Relaxed structures: Fm-3m Pd(110) on P63/mmc InGaO3(11-20)

6 cells of Pd(110) on 1 of InGaO3(11-20), with [1-10] along [1-100]; the film is strained by +4.4% and +2.9% in the plane and −2.6% along its normal. The learned potential PET-MAD placed the film on the substrate, for up to three pairs of terminations. DFT then relaxed up to 6 Å on each side of the interface, with the rest of the substrate held and the rest of the film rigid, and the same atoms of each slab alone.

The interface (Ga22In22O66Pd54), relaxed in r2SCAN+rVV10:
164
Lattice="5.753 0 0 0 12.0271 0 0 0 43.2" pbc="T T F"
O 4.141 1.071 7.122
O 3.847 4.84 7.074
O 1.613 7.084 7.122
O 1.907 10.853 7.077
O 0.245 3.335 7.181
O 5.511 9.346 7.179
In 0.028 5.654 7.279
In 5.726 11.667 7.278
Ga 4.187 2.96 7.355
Ga 1.568 8.974 7.354
In 2.872 0.064 8.698
O 0.965 1.006 8.718
In 2.881 6.08 8.697
O 4.788 7.021 8.717
O 2.98 2.9 8.823
Ga 1.085 2.981 8.81
O 2.774 8.911 8.823
Ga 4.669 8.995 8.808
O 1.109 4.961 8.983
O 4.646 10.973 8.982
O 0.05 2.939 10.443
O 3.876 4.973 10.439
O 5.703 8.95 10.443
O 1.877 10.986 10.439
In 5.741 0.053 10.489
O 3.823 1.057 10.493
Ga 3.882 3.018 10.504
In 0.012 6.068 10.489
O 1.93 7.071 10.493
Ga 1.872 9.032 10.504
In 2.877 0 12.126
O 0.959 1.052 12.126
Ga 0.959 3.007 12.126
O 2.877 3.007 12.126
O 0.959 4.962 12.126
In 2.877 6.014 12.126
O 4.794 7.065 12.126
O 2.877 9.02 12.126
Ga 4.794 9.02 12.126
O 4.794 10.976 12.126
In 0 0 13.787
O 3.835 1.052 13.787
O 0 3.007 13.787
Ga 3.835 3.007 13.787
O 3.835 4.962 13.787
In 0 6.014 13.787
O 1.918 7.065 13.787
O 0 9.02 13.787
Ga 1.918 9.02 13.787
O 1.918 10.976 13.787
In 2.877 0 15.447
O 0.959 1.052 15.447
Ga 0.959 3.007 15.447
O 2.877 3.007 15.447
O 0.959 4.962 15.447
In 2.877 6.014 15.447
O 4.794 7.065 15.447
O 2.877 9.02 15.447
Ga 4.794 9.02 15.447
O 4.794 10.976 15.447
In 0 0 17.108
O 3.835 1.052 17.108
O 0 3.007 17.108
Ga 3.835 3.007 17.108
O 3.835 4.962 17.108
In 0 6.014 17.108
O 1.918 7.065 17.108
O 0 9.02 17.108
Ga 1.918 9.02 17.108
O 1.918 10.976 17.108
In 2.877 0 18.769
O 0.959 1.052 18.769
Ga 0.959 3.007 18.769
O 2.877 3.007 18.769
O 0.959 4.962 18.769
In 2.877 6.014 18.769
O 4.794 7.065 18.769
O 2.877 9.02 18.769
Ga 4.794 9.02 18.769
O 4.794 10.976 18.769
In 0.004 0.021 20.387
O 3.861 1.082 20.376
Ga 3.855 3.034 20.413
O 1.906 7.049 20.428
Ga 1.898 9.025 20.383
O 5.747 8.994 20.418
O 1.908 10.995 20.434
O 0.03 3.034 20.455
O 3.828 4.975 20.47
In 0.004 5.996 20.466
O 4.695 10.989 21.946
O 2.876 8.982 21.99
Ga 4.756 9.001 22.044
In 2.887 0.151 22.071
O 0.909 1.008 22.11
O 2.879 2.87 22.059
Ga 0.975 3.025 22.141
O 0.967 4.995 22.178
In 2.862 6.062 22.157
O 4.814 7.056 22.185
Ga 1.873 9.093 23.582
O 5.743 9.302 23.62
In 0.023 11.711 23.587
Ga 3.922 2.917 23.682
O 0.034 2.95 23.745
O 3.78 4.869 23.696
O 1.904 7.179 23.749
O 2.081 10.968 23.702
O 3.813 1.029 23.885
In 5.737 6.04 23.894
Pd 2.519 0.026 25.482
Pd 5.515 8.254 25.542
Pd 0.097 4.011 25.597
Pd 2.858 4.282 25.559
Pd 2.704 8.049 25.632
Pd 5.318 0.296 25.943
Pd 4.285 6.148 26.844
Pd 1.392 2.122 26.888
Pd 4.117 2.312 26.928
Pd 1.285 6.171 26.852
Pd 4.092 10.13 26.854
Pd 1.254 10.216 26.85
Pd 2.876 0.164 28.188
Pd 2.771 4.225 28.218
Pd 5.708 4.173 28.228
Pd 2.816 8.158 28.241
Pd 5.683 8.185 28.192
Pd 0.028 0.125 28.394
Pd 1.452 2.178 29.568
Pd 4.306 2.168 29.566
Pd 1.395 6.183 29.557
Pd 4.292 6.172 29.558
Pd 1.454 10.148 29.559
Pd 4.298 10.163 29.554
Pd 0.001 0.156 30.911
Pd 2.878 0.156 30.911
Pd 0.001 4.165 30.911
Pd 2.878 4.165 30.911
Pd 0.001 8.174 30.911
Pd 2.878 8.174 30.911
Pd 1.442 2.161 32.223
Pd 4.319 2.161 32.223
Pd 1.442 6.17 32.223
Pd 4.319 6.17 32.223
Pd 1.442 10.179 32.223
Pd 4.319 10.179 32.223
Pd 0.008 0.157 33.542
Pd 2.884 0.157 33.542
Pd 0.008 4.166 33.542
Pd 2.884 4.166 33.542
Pd 0.008 8.175 33.542
Pd 2.884 8.175 33.542
Pd 1.447 2.161 34.945
Pd 4.323 2.161 34.945
Pd 1.447 6.17 34.945
Pd 4.323 6.17 34.945
Pd 1.447 10.179 34.945
Pd 4.323 10.179 34.945
Pd 0.009 0.155 36.131
Pd 2.886 0.155 36.131
Pd 0.009 4.164 36.131
Pd 2.886 4.164 36.131
Pd 0.009 8.173 36.131
Pd 2.886 8.173 36.131

The strained slab of Fm-3m Pd(110) alone (Pd54), relaxed in r2SCAN+rVV10:
54
Lattice="5.753 0 0 0 12.0271 0 0 0 24" pbc="T T F"
Pd 2.815 0.188 6.796
Pd 5.692 0.188 6.796
Pd 2.815 4.197 6.796
Pd 5.692 4.197 6.796
Pd 2.815 8.206 6.796
Pd 5.692 8.206 6.796
Pd 1.375 2.192 7.944
Pd 4.252 2.192 7.944
Pd 1.375 6.201 7.944
Pd 4.252 6.201 7.944
Pd 1.375 10.21 7.944
Pd 4.252 10.21 7.944
Pd 2.811 0.188 9.371
Pd 5.687 0.188 9.371
Pd 2.811 4.197 9.371
Pd 5.687 4.197 9.371
Pd 2.811 8.206 9.371
Pd 5.687 8.206 9.371
Pd 1.371 2.192 10.667
Pd 4.247 2.192 10.667
Pd 1.371 6.201 10.667
Pd 4.247 6.201 10.667
Pd 1.371 10.21 10.667
Pd 4.247 10.21 10.667
Pd 2.809 0.187 12.007
Pd 5.686 0.187 12.007
Pd 2.809 4.196 12.007
Pd 5.686 4.196 12.007
Pd 2.809 8.205 12.007
Pd 5.686 8.205 12.007
Pd 1.374 2.192 13.319
Pd 4.25 2.192 13.319
Pd 1.374 6.202 13.319
Pd 4.25 6.202 13.319
Pd 1.374 10.21 13.319
Pd 4.25 10.21 13.319
Pd 2.816 0.189 14.638
Pd 5.692 0.189 14.638
Pd 2.816 4.198 14.638
Pd 5.692 4.198 14.638
Pd 2.816 8.207 14.638
Pd 5.692 8.207 14.638
Pd 1.379 2.192 16.041
Pd 4.255 2.192 16.041
Pd 1.379 6.201 16.041
Pd 4.255 6.201 16.041
Pd 1.379 10.21 16.041
Pd 4.255 10.21 16.041
Pd 2.817 0.186 17.227
Pd 5.694 0.186 17.227
Pd 2.817 4.195 17.227
Pd 5.694 4.195 17.227
Pd 2.817 8.204 17.227
Pd 5.694 8.204 17.227
